Relaxed structures: P21 HfZrO4(102) [ferroelectric hafnia (210)] on R-3m RbHoSe2(10-14)

2 cells of HfZrO4(102) on 3 of RbHoSe2(10-14), with [010] along [3-2-1-1]; the film is strained by +0.8% and +0.1% in the plane and −0.1% along its normal. The learned potential PET-MAD placed the film on the substrate, for up to three pairs of terminations. DFT then relaxed up to 6 Å on each side of the interface, with the rest of the substrate held and the rest of the film rigid, and the same atoms of each slab alone.

The interface (32 Hf, 18 Ho, 128 O, 18 Rb, 36 Se and 32 Zr atoms), relaxed in r2SCAN+rVV10:
264
Lattice="4.1762 9.2543 0 -8.3524 9.2543 0 0 0 50.4" pbc="T T F"
Se 0.002 2.468 7.281
Rb -6.259 8.978 7.27
Rb -2.083 8.978 7.27
Rb 2.094 8.978 7.27
Se -4.175 11.723 7.281
Se 0.001 11.723 7.281
Se -4.177 6.285 7.73
Se 0 6.285 7.73
Se -4.177 15.54 7.73
Ho -2.09 4.283 7.768
Ho -6.266 13.538 7.768
Ho -2.09 13.538 7.768
Se -2.089 4.351 10.528
Se -6.265 13.605 10.528
Se -2.089 13.605 10.528
Rb 0.001 1.654 10.597
Ho -4.178 6.362 10.614
Ho -0.002 6.362 10.614
Rb -4.176 10.908 10.597
Rb 0.001 10.908 10.597
Ho -4.178 15.617 10.614
Se -6.265 8.289 10.823
Se -2.089 8.289 10.823
Se 2.087 8.289 10.823
Se -4.176 6.275 13.524
Se 0 6.275 13.524
Se -4.176 15.529 13.524
Rb -2.088 3.601 13.745
Ho -6.264 8.228 13.745
Ho -2.088 8.228 13.745
Ho 2.088 8.228 13.745
Rb -6.264 12.855 13.745
Rb -2.088 12.855 13.745
Se 0 0.926 13.965
Se -4.176 10.18 13.965
Se 0 10.18 13.965
Se -6.264 8.159 16.611
Se -2.088 8.159 16.611
Se 2.088 8.159 16.611
Ho 0 0.858 16.832
Rb -4.176 5.485 16.832
Rb 0 5.485 16.832
Ho -4.176 10.112 16.832
Ho 0 10.112 16.832
Rb -4.176 14.739 16.832
Se -2.088 2.811 17.052
Se -6.264 12.065 17.052
Se -2.088 12.065 17.052
Se 0.028 0.788 19.728
Se -4.131 10.061 19.655
Se -0.051 10.08 19.749
Rb -6.246 7.376 19.776
Ho -2.081 2.667 19.858
Rb 2.066 7.394 19.932
Ho -6.176 12.065 19.911
Ho -2.162 12.095 19.916
Rb -2.027 7.339 19.955
Se -0.036 4.601 20.124
Se -4.149 14.032 20.129
Se -4.143 4.643 20.162
Se -5.977 12.017 22.679
Rb -4.061 9.209 22.783
Se -2.007 15.992 22.936
Se -2.138 2.572 22.963
Ho 0.083 4.357 22.953
Ho -4.092 4.776 23.002
Se 1.796 6.478 23.089
Se -2.297 12.212 23.057
Rb -8.122 9.384 23.184
Rb -0.312 9.573 23.239
Se -1.98 6.537 23.297
Ho -4.221 14.243 23.707
O 0.38 3.409 24.98
O -2.57 9.618 25.102
O -0.476 14.219 25.095
O 2.707 8.181 25.176
Hf -3.524 11.274 25.529
Hf -5.674 6.689 25.557
Zr 0.998 7.103 25.598
Zr -1.351 2.51 25.662
O -4.632 13.178 25.713
O -3.539 15.417 25.67
O -5.55 10.856 25.765
O -0.121 8.737 25.906
O -6.68 8.476 26.002
O -2.316 4.163 26.076
O 0.824 11.11 26.094
O -0.959 6.402 26.269
O -4.215 7.848 26.321
Hf -2.144 8.068 26.344
O -2.221 12.534 26.433
Zr -6.543 12.606 26.49
Hf -0.167 12.82 26.538
O 1.65 5.51 26.644
Zr -4.402 17.312 26.646
O -0.498 0.964 26.659
Zr -5.579 9.489 27.403
Zr -3.533 14.047 27.369
O -1.649 15.072 27.433
O -0.203 3.404 27.53
O -3.718 10.55 27.454
O 1.833 7.983 27.589
Hf -1.5 5.065 27.745
Hf 0.538 9.666 27.661
O -1.498 9.123 28.013
O -3.601 4.531 28.149
O -6.457 11.249 28.203
O -4.324 15.843 28.249
O -2.579 6.84 28.283
O -0.517 11.465 28.295
O -5.442 13.521 28.345
O -7.573 8.974 28.433
O 1.952 10.943 28.643
Hf -0.199 1.562 28.706
Hf 1.913 6.137 28.696
O -0.093 6.274 28.778
Zr -4.536 6.299 29.019
O -4.842 8.381 29
Zr -2.445 10.914 29.01
O -2.774 13.007 29.022
O 0.369 8.932 29.726
O -1.695 4.226 29.75
Zr -1.378 7.692 29.792
Zr 0.685 12.305 29.814
O -4.322 10.917 30.084
Hf -5.747 12.347 30.065
O -2.211 15.562 30.094
Hf -3.665 16.973 30.077
O 0.533 2.647 30.346
O 2.604 7.272 30.342
O 1.489 4.989 30.533
O 3.578 9.616 30.533
O -2.312 9.443 30.571
O -0.224 14.07 30.571
O -3.421 7.16 30.733
O -1.333 11.787 30.733
Hf -4.456 9.011 31.026
O -6.496 9.119 31.012
Hf -2.368 13.639 31.026
O -4.408 13.747 31.012
Zr -0.432 4.439 31.314
O -0.708 6.57 31.346
Zr 1.656 9.066 31.314
O 1.38 11.197 31.346
Zr -7.772 10.466 32.109
O -5.993 11.686 32.084
Zr -5.684 15.093 32.109
O -3.905 16.313 32.084
O -2.288 4.481 32.413
Hf -3.733 5.911 32.404
O -0.2 9.108 32.413
Hf -1.645 10.538 32.404
O -3.727 10.081 32.694
O -1.639 14.708 32.694
O -0.293 2.995 32.895
O 1.795 7.622 32.895
O -4.844 7.796 32.858
O -2.756 12.423 32.858
O 0.686 5.34 33.058
O 2.774 9.967 33.058
O -2.389 7.299 33.336
O -0.301 11.926 33.336
Hf -0.349 7.191 33.351
Hf 1.739 11.818 33.351
Zr -4.677 11.874 33.638
Zr -2.589 16.501 33.638
O -7.042 9.377 33.67
O -4.954 14.004 33.67
O -3.975 5.239 34.408
Zr -3.665 8.646 34.433
O -1.887 9.866 34.408
Zr -1.577 13.273 34.433
Hf 0.373 4.091 34.728
Hf 2.462 8.718 34.728
O -6.534 11.915 34.737
O -4.446 16.542 34.737
O -1.708 3.633 35.018
O 0.38 8.261 35.018
O -0.737 5.976 35.182
O -4.539 10.429 35.219
O 1.351 10.603 35.182
O -2.45 15.056 35.219
O -5.648 8.147 35.382
O -3.559 12.774 35.382
O -0.37 0.852 35.66
O 1.718 5.479 35.66
Hf -6.682 9.998 35.675
Hf -4.594 14.625 35.675
Zr -2.658 5.426 35.963
O -2.935 7.557 35.994
Zr -0.57 10.053 35.963
O -0.847 12.184 35.994
O 0.132 3.419 36.733
O 2.22 8.046 36.733
Zr -1.646 2.198 36.758
Zr 0.442 6.825 36.758
O -4.515 5.467 37.062
Hf -5.96 6.898 37.053
O -2.427 10.094 37.062
Hf -3.872 11.525 37.053
O -5.954 11.068 37.343
O -3.866 15.695 37.343
O -2.52 3.982 37.544
O -0.432 8.609 37.544
O -7.071 8.783 37.506
O -4.983 13.41 37.506
O -1.541 6.327 37.706
O 0.547 10.954 37.706
Hf -2.603 8.168 38.006
O -4.623 8.269 37.997
Hf -0.515 12.795 38.006
O -2.535 12.896 37.997
Zr 1.431 3.697 38.269
Zr 3.519 8.325 38.269
O -0.927 1.175 38.363
O 1.161 5.802 38.363
Zr -5.884 9.696 39.027
Zr -3.795 14.324 39.027
O -4.09 10.786 39.06
O -2.002 15.414 39.06
Hf -1.942 5.036 39.35
Hf 0.146 9.663 39.35
O -0.431 3.688 39.368
O 1.657 8.316 39.368
O -3.957 4.548 39.671
O -1.869 9.175 39.671
O -6.734 11.507 39.781
O -4.646 16.134 39.781
O -2.951 6.886 39.869
O -0.863 11.513 39.869
O -7.814 9.232 40.004
O -5.726 13.859 40.004
Hf -0.38 1.865 40.418
Hf 1.708 6.492 40.418
O -0.494 6.183 40.554
O -5.406 8.411 40.597
O 1.594 10.81 40.554
O -3.318 13.039 40.597
Zr -4.864 6.295 40.693
Zr -2.776 10.923 40.693
O -2.127 4.198 41.37
O -0.039 8.825 41.37
Zr -1.903 7.738 41.575
Zr 0.185 12.365 41.575
O -4.856 10.925 41.707
Hf -5.927 12.696 41.68
O -2.768 15.552 41.707
Hf -3.839 17.323 41.68
O 0.467 3.024 42.023
O 2.555 7.651 42.023
O -0.631 0.712 42.108
O 1.457 5.34 42.108
O -2.788 9.481 42.13
O -0.7 14.108 42.13
Zr -0.488 4.969 42.269
O -3.891 7.26 42.303
Zr 1.6 9.596 42.269
O -1.803 11.887 42.303
Hf -4.877 9.025 42.396
Hf -2.788 13.652 42.396
O -1.219 6.593 43.09
O -6.695 8.711 43.052
O 0.869 11.22 43.09
O -4.607 13.338 43.052

The strained slab of P21 HfZrO4(102) [ferroelectric hafnia (210)] alone (32 Hf, 128 O and 32 Zr atoms), relaxed in r2SCAN+rVV10:
192
Lattice="4.1762 9.2543 0 -8.3524 9.2543 0 0 0 32" pbc="T T F"
O 0.527 3.064 6.961
O 2.616 7.691 6.961
O -2.603 9.658 6.973
O -0.515 14.285 6.973
Hf -5.654 6.601 7.63
Hf -3.566 11.227 7.63
O -5.534 10.778 7.73
O -3.445 15.405 7.731
Zr -1.188 2.531 7.753
Zr 0.901 7.158 7.754
O -2.22 4.217 7.931
O -6.703 8.456 7.91
O -0.132 8.844 7.931
O -4.615 13.083 7.909
O -1.188 6.559 8.031
O 0.9 11.186 8.031
O -4.239 7.865 8.344
O -2.151 12.493 8.344
Hf -2.199 8.284 8.374
Hf -0.111 12.912 8.374
Zr -6.512 12.576 8.458
Zr -4.424 17.204 8.458
O -0.663 0.798 8.659
O 1.425 5.425 8.659
Zr -5.62 9.419 9.337
Zr -3.532 14.046 9.337
O -3.661 10.409 9.429
O -1.572 15.035 9.429
O -0.276 3.328 9.478
O 1.812 7.955 9.478
Hf -1.508 5.152 9.618
Hf 0.58 9.78 9.618
O -3.525 4.572 10.045
O -1.438 9.2 10.045
O -6.457 11.222 10.159
O -4.369 15.849 10.159
O -2.55 6.898 10.262
O -0.462 11.525 10.262
O -7.544 8.921 10.366
O -5.456 13.548 10.366
Hf -0.168 1.489 10.68
Hf 1.92 6.116 10.68
O -0.097 6.333 10.659
O 1.991 10.961 10.659
Zr -4.477 6.316 11.003
O -4.851 8.369 10.985
Zr -2.389 10.944 11.003
O -2.762 12.996 10.985
O -1.662 4.298 11.685
O 0.426 8.925 11.685
Zr -1.335 7.718 11.763
Zr 0.753 12.345 11.763
O -4.299 10.921 12.036
Hf -5.73 12.34 12.03
O -2.211 15.548 12.036
Hf -3.642 16.967 12.03
O 0.541 2.645 12.299
O 2.629 7.273 12.299
O 1.506 4.997 12.498
O -2.296 9.45 12.535
O 3.594 9.624 12.498
O -0.208 14.077 12.535
O -3.405 7.168 12.698
O -1.317 11.795 12.698
Hf -4.439 9.019 12.991
O -6.48 9.127 12.976
Hf -2.351 13.646 12.991
O -4.392 13.754 12.976
Zr -0.415 4.447 13.278
O -0.692 6.578 13.31
Zr 1.673 9.074 13.278
O 1.396 11.205 13.31
O -5.977 11.694 14.049
O -3.889 16.321 14.049
Zr -7.755 10.473 14.074
Zr -5.668 15.101 14.074
O -2.272 4.488 14.378
Hf -3.717 5.919 14.369
O -0.184 9.115 14.378
Hf -1.629 10.546 14.369
O -3.711 10.088 14.658
O -1.623 14.716 14.658
O -4.828 7.804 14.822
O -2.74 12.431 14.822
O -0.277 3.003 14.86
O 1.811 7.63 14.86
O 0.702 5.348 15.022
O 2.79 9.975 15.022
Hf -0.333 7.199 15.315
O -2.373 7.307 15.3
Hf 1.756 11.826 15.315
O -0.285 11.934 15.3
O -7.026 9.385 15.634
Zr -4.661 11.881 15.603
O -4.938 14.012 15.634
Zr -2.573 16.509 15.603
O -3.958 5.247 16.373
Zr -3.649 8.653 16.398
O -1.87 9.874 16.373
Zr -1.56 13.281 16.398
Hf 0.39 4.099 16.693
Hf 2.478 8.726 16.693
O -6.518 11.922 16.702
O -4.43 16.549 16.702
O -1.692 3.641 16.983
O 0.396 8.268 16.983
O -0.721 5.984 17.147
O 1.367 10.611 17.147
O -4.522 10.437 17.184
O -2.434 15.064 17.184
O -5.631 8.155 17.346
O -3.543 12.782 17.346
O -0.354 0.86 17.625
O 1.734 5.487 17.625
Hf -6.666 10.006 17.64
Hf -4.578 14.633 17.64
Zr -2.642 5.434 17.927
Zr -0.554 10.061 17.927
O -2.919 7.565 17.959
O -0.831 12.192 17.959
Zr -1.63 2.206 18.722
O 0.149 3.426 18.697
Zr 0.458 6.833 18.722
O 2.237 8.053 18.697
O -4.499 5.475 19.026
Hf -5.944 6.906 19.017
O -2.411 10.102 19.026
Hf -3.856 11.533 19.017
O -5.938 11.075 19.307
O -3.849 15.703 19.307
O -2.504 3.99 19.508
O -0.415 8.617 19.508
O -7.054 8.791 19.471
O -4.966 13.418 19.471
O -1.524 6.335 19.671
O 0.564 10.962 19.671
Hf -2.587 8.176 19.971
O -4.607 8.276 19.961
Hf -0.499 12.803 19.971
O -2.519 12.904 19.961
Zr 1.447 3.705 20.233
Zr 3.535 8.332 20.233
O -0.911 1.183 20.327
O 1.177 5.81 20.327
Zr -5.867 9.704 20.991
O -4.073 10.794 21.024
Zr -3.779 14.331 20.991
O -1.986 15.421 21.024
O -0.415 3.696 21.333
Hf -1.926 5.044 21.314
O 1.673 8.323 21.333
Hf 0.162 9.671 21.314
O -3.941 4.556 21.636
O -1.852 9.183 21.636
O -6.718 11.515 21.746
O -4.63 16.142 21.746
O -2.935 6.894 21.833
O -0.847 11.521 21.833
O -7.798 9.24 21.968
O -5.71 13.867 21.968
Hf -0.364 1.872 22.383
Hf 1.724 6.5 22.383
O -0.478 6.19 22.519
O 1.611 10.818 22.519
O -5.389 8.419 22.562
O -3.301 13.046 22.562
Zr -4.848 6.303 22.658
Zr -2.759 10.931 22.658
O -2.111 4.205 23.334
O -0.023 8.833 23.334
Zr -1.887 7.746 23.539
Zr 0.202 12.373 23.539
Hf -5.911 12.704 23.644
Hf -3.823 17.331 23.644
O -4.84 10.933 23.672
O -2.752 15.56 23.672
O 0.484 3.032 23.987
O 2.572 7.659 23.987
O -0.615 0.72 24.072
O 1.473 5.347 24.072
O -2.772 9.489 24.095
O -0.684 14.116 24.095
Zr -0.472 4.977 24.234
Zr 1.616 9.604 24.234
O -3.875 7.268 24.267
O -1.787 11.895 24.267
Hf -4.86 9.033 24.36
Hf -2.772 13.66 24.36
O -6.679 8.719 25.017
O -4.591 13.346 25.017
O -1.202 6.601 25.054
O 0.886 11.228 25.054
